Relaxed structures: Im-3m Na(110) on P42/mnm Ti2N(210)

8 cells of Na(110) on 3 of Ti2N(210), with [3-31] along [001]; the film is strained by +3.0% and −1.9% in the plane and −0.9% along its normal. The learned potential PET-MAD placed the film on the substrate, for up to three pairs of terminations. DFT then relaxed up to 6 Å on each side of the interface, with the rest of the substrate held and the rest of the film rigid, and the same atoms of each slab alone.

The interface (N36Na32Ti72), relaxed in r2SCAN+rVV10:
140
Lattice="9.0707 0 0 0 11.031 0 0 0 35.84" pbc="T T F"
Ti 0.002 2.795 6.573
Ti 3.026 2.795 6.573
Ti 6.049 2.795 6.573
N 3.02 6.832 6.648
N 6.044 6.832 6.648
N 9.067 6.832 6.648
Ti 1.512 8.176 6.583
Ti 4.535 8.176 6.583
Ti 7.559 8.176 6.583
Ti 3.023 10.81 6.883
Ti 6.046 10.81 6.883
Ti 9.07 10.81 6.883
Ti 1.51 5.409 7.112
Ti 4.534 5.409 7.112
Ti 7.558 5.409 7.112
N 1.513 3.372 7.749
N 4.536 3.372 7.749
N 7.56 3.372 7.749
Ti 1.513 1.441 8.612
Ti 4.536 1.441 8.612
Ti 7.56 1.441 8.612
Ti 3.022 7.179 8.758
Ti 6.046 7.179 8.758
Ti 9.069 7.179 8.758
N 0 0.028 8.918
N 3.023 0.028 8.918
N 6.047 0.028 8.918
Ti 0 3.896 9.105
Ti 3.023 3.896 9.105
Ti 6.047 3.896 9.105
Ti 1.512 9.665 9.214
Ti 4.536 9.665 9.214
Ti 7.559 9.665 9.214
N 1.512 7.725 10.054
N 4.535 7.725 10.054
N 7.559 7.725 10.054
Ti 1.511 5.768 10.734
Ti 4.535 5.768 10.734
Ti 7.559 5.768 10.734
Ti 0 0.595 10.899
Ti 3.023 0.595 10.899
Ti 6.047 0.595 10.899
N -0.001 4.404 11.115
N 3.023 4.404 11.115
N 6.046 4.404 11.115
Ti 0 8.17 11.355
Ti 3.024 8.17 11.355
Ti 6.047 8.17 11.355
Ti 1.512 3.066 11.56
Ti 4.535 3.066 11.56
Ti 7.559 3.066 11.56
N 1.512 1.103 12.215
N 4.535 1.103 12.215
N 7.559 1.103 12.215
Ti 1.512 10.171 12.869
Ti 4.535 10.171 12.869
Ti 7.559 10.171 12.869
Ti 0 5.067 13.075
Ti 3.024 5.067 13.075
Ti 6.047 5.067 13.075
N 0.001 8.829 13.308
N 3.024 8.83 13.31
N 6.047 8.83 13.309
Ti 0 1.611 13.541
Ti 3.025 1.616 13.539
Ti 6.047 1.613 13.541
Ti 1.514 7.46 13.707
Ti 4.535 7.46 13.706
Ti 7.558 7.461 13.708
N 1.516 5.51 14.415
N 4.535 5.511 14.418
N 7.557 5.509 14.413
Ti 1.508 3.553 15.143
Ti 7.561 3.552 15.147
Ti 4.54 3.554 15.157
Ti 0.003 9.364 15.298
Ti 3.025 9.356 15.307
Ti 6.045 9.36 15.302
N 0.001 2.184 15.566
N 3.026 2.184 15.556
N 6.047 2.181 15.564
Ti 0.002 6.056 15.705
Ti 3.026 6.073 15.722
Ti 6.047 6.075 15.713
Ti 1.511 0.767 15.804
Ti 4.536 0.759 15.8
Ti 7.563 0.765 15.808
N 1.513 9.867 16.642
N 4.535 9.872 16.65
N 7.558 9.868 16.642
Ti 7.582 7.884 17.322
Ti 1.502 7.884 17.357
Ti 4.537 7.903 17.368
Ti 3.011 2.449 17.614
Ti 6.076 2.418 17.634
Ti 9.065 2.443 17.654
N 0 6.482 17.823
Ti 0.002 10.437 17.832
N 3.017 6.511 17.877
N 6.063 6.53 17.856
Ti 3.015 10.422 17.852
Ti 6.048 10.408 17.853
Ti 1.518 5.154 17.974
Ti 4.546 5.191 17.969
Ti 7.546 5.162 17.967
N 4.546 3.314 18.332
N 1.504 3.289 18.494
N 7.556 3.3 18.514
Na 6.433 7.566 20.24
Na 1.921 1.625 20.402
Na 3.026 6.925 20.379
Na 7.508 0.883 20.496
Na 5.248 3.454 20.61
Na 8.943 4.165 20.583
Na 0.517 9.04 20.603
Na 4.344 10.223 20.856
Na 2.586 4.153 23.306
Na 6.013 5.569 23.339
Na 0.292 6.831 23.398
Na 7.078 9.605 23.457
Na 1.431 10.989 23.512
Na 4.827 1.389 23.586
Na 8.218 2.679 23.628
Na 3.664 8.22 23.637
Na 7.67 0.659 26.399
Na 2.001 2.038 26.399
Na 5.402 3.417 26.399
Na 8.804 4.796 26.399
Na 3.134 6.174 26.399
Na 6.536 7.553 26.399
Na 0.867 8.932 26.399
Na 4.268 10.311 26.399
Na 4.835 1.352 29.328
Na 8.237 2.731 29.328
Na 2.568 4.11 29.328
Na 5.969 5.489 29.328
Na 0.3 6.868 29.328
Na 3.701 8.247 29.328
Na 7.103 9.626 29.328
Na 1.434 11.005 29.328

The strained slab of Im-3m Na(110) alone (Na32), relaxed in r2SCAN+rVV10:
32
Lattice="9.0707 0 0 0 11.031 0 0 0 22.4" pbc="T T F"
Na 7.71 0.702 6.844
Na 2.047 2.09 6.837
Na 3.159 6.216 6.84
Na 6.565 7.599 6.846
Na 0.894 8.972 6.833
Na 5.441 3.462 6.865
Na 8.838 4.841 6.867
Na 4.307 10.361 6.851
Na 1.463 0.019 9.703
Na 4.861 1.395 9.718
Na 8.279 2.768 9.72
Na 2.594 4.16 9.716
Na 6.006 5.53 9.725
Na 0.321 6.916 9.717
Na 3.723 8.291 9.71
Na 7.132 9.669 9.711
Na 7.708 0.707 12.638
Na 2.039 2.085 12.638
Na 5.441 3.464 12.638
Na 8.842 4.843 12.638
Na 3.173 6.222 12.638
Na 6.575 7.601 12.638
Na 0.905 8.98 12.638
Na 4.307 10.359 12.638
Na 1.473 0.021 15.567
Na 4.874 1.4 15.567
Na 8.276 2.779 15.567
Na 2.606 4.158 15.567
Na 6.008 5.537 15.567
Na 0.339 6.915 15.567
Na 3.74 8.294 15.567
Na 7.142 9.673 15.567

The interface (N36Na32Ti72), relaxed in r2SCAN+rVV10:
140
Lattice="9.0707 0 0 0 11.031 0 0 0 38.4" pbc="T T F"
N 1.512 3.309 7.581
N 4.535 3.309 7.581
N 7.559 3.309 7.581
Ti 1.512 1.462 8.067
Ti 4.535 1.462 8.067
Ti 7.559 1.462 8.067
Ti 0.002 7.246 8.11
Ti 3.026 7.246 8.11
Ti 6.049 7.246 8.11
N -0.001 0.145 8.175
N 3.023 0.145 8.175
N 6.046 0.145 8.175
Ti 0 4.208 8.305
Ti 3.023 4.208 8.305
Ti 6.047 4.208 8.305
Ti 1.512 9.789 8.658
Ti 4.535 9.789 8.658
Ti 7.559 9.789 8.658
N 1.513 7.786 9.296
N 4.536 7.786 9.296
N 7.56 7.786 9.296
Ti 1.512 5.871 10.158
Ti 4.536 5.871 10.158
Ti 7.559 5.871 10.158
Ti 0 0.576 10.279
Ti 3.024 0.576 10.279
Ti 6.047 0.576 10.279
N 0 4.44 10.397
N 3.024 4.44 10.397
N 6.047 4.44 10.397
Ti 0 8.296 10.652
Ti 3.024 8.296 10.652
Ti 6.047 8.296 10.652
Ti 1.511 3.054 10.796
Ti 4.534 3.054 10.796
Ti 7.558 3.054 10.796
N 1.512 1.106 11.581
N 4.536 1.106 11.581
N 7.559 1.106 11.581
Ti 1.512 10.184 12.264
Ti 4.536 10.184 12.264
Ti 7.559 10.184 12.264
Ti -0.001 5.006 12.415
Ti 3.023 5.006 12.415
Ti 6.046 5.006 12.415
N 0 8.825 12.641
N 3.024 8.825 12.641
N 6.047 8.825 12.641
Ti 0 1.552 12.884
Ti 3.024 1.552 12.884
Ti 6.047 1.552 12.884
Ti 1.512 7.479 13.089
Ti 4.535 7.479 13.089
Ti 7.559 7.479 13.089
N 1.512 5.516 13.744
N 4.535 5.516 13.744
N 7.559 5.516 13.744
Ti 1.512 3.552 14.398
Ti 4.535 3.552 14.398
Ti 7.559 3.552 14.398
Ti 0 9.416 14.638
Ti 3.025 9.414 14.637
Ti 6.048 9.416 14.639
N 0 2.2 14.852
N 3.024 2.199 14.85
N 6.047 2.2 14.852
Ti 0.002 6.018 15.064
Ti 3.025 6.018 15.066
Ti 6.047 6.019 15.063
Ti 1.512 0.826 15.234
Ti 4.537 0.825 15.232
Ti 7.559 0.827 15.232
N 1.51 9.896 15.94
N 4.54 9.897 15.942
N 7.559 9.902 15.944
Ti 7.564 7.959 16.748
Ti 1.513 7.959 16.755
Ti 4.537 7.96 16.757
Ti 3.026 2.723 16.858
Ti 6.048 2.714 16.867
Ti 9.067 2.719 16.861
N 0.002 6.581 17.048
N 6.05 6.583 17.045
N 3.026 6.584 17.056
Ti 3.025 10.445 17.238
Ti -0.001 10.457 17.248
Ti 6.049 10.451 17.257
Ti 1.513 5.178 17.369
Ti 4.538 5.181 17.367
Ti 7.561 5.175 17.367
N 1.51 3.228 18.197
N 4.535 3.226 18.195
N 7.556 3.227 18.206
Ti 1.531 1.205 18.868
Ti 4.526 1.2 18.908
Ti 7.558 1.213 18.919
Ti 3.017 6.915 19.079
Ti 6.085 6.895 19.058
Ti 9.067 6.89 19.065
N 3.025 10.821 19.339
Ti 3.025 3.829 19.377
Ti 6.035 3.808 19.393
Ti 9.069 3.792 19.399
Ti 1.507 9.465 19.441
Ti 7.573 9.469 19.433
N 6.039 10.824 19.389
N 0.01 10.853 19.375
Ti 4.52 9.442 19.451
Na 0.318 0.914 21.755
Na 5.997 0.039 21.906
Na 4.827 6.147 21.925
Na 1.421 5.386 22.033
Na 3.558 2.394 22.14
Na 7.988 7.73 22.113
Na 2.706 8.772 22.31
Na 7.28 3.638 22.375
Na 5.416 8.546 24.936
Na 8.835 9.944 24.914
Na 3.135 0.239 25.029
Na 0.877 2.999 24.989
Na 6.501 1.597 25.138
Na 4.283 4.418 25.083
Na 7.672 5.793 25.193
Na 1.965 7.1 25.249
Na 0.285 0.945 27.994
Na 3.687 2.324 27.994
Na 7.088 3.703 27.994
Na 1.419 5.081 27.994
Na 4.821 6.46 27.994
Na 8.222 7.839 27.994
Na 2.553 9.218 27.994
Na 5.954 10.597 27.994
Na 3.12 0.259 30.924
Na 6.521 1.638 30.924
Na 0.852 3.017 30.924
Na 4.254 4.396 30.924
Na 7.655 5.775 30.924
Na 1.986 7.154 30.924
Na 5.388 8.533 30.924
Na 8.789 9.912 30.924
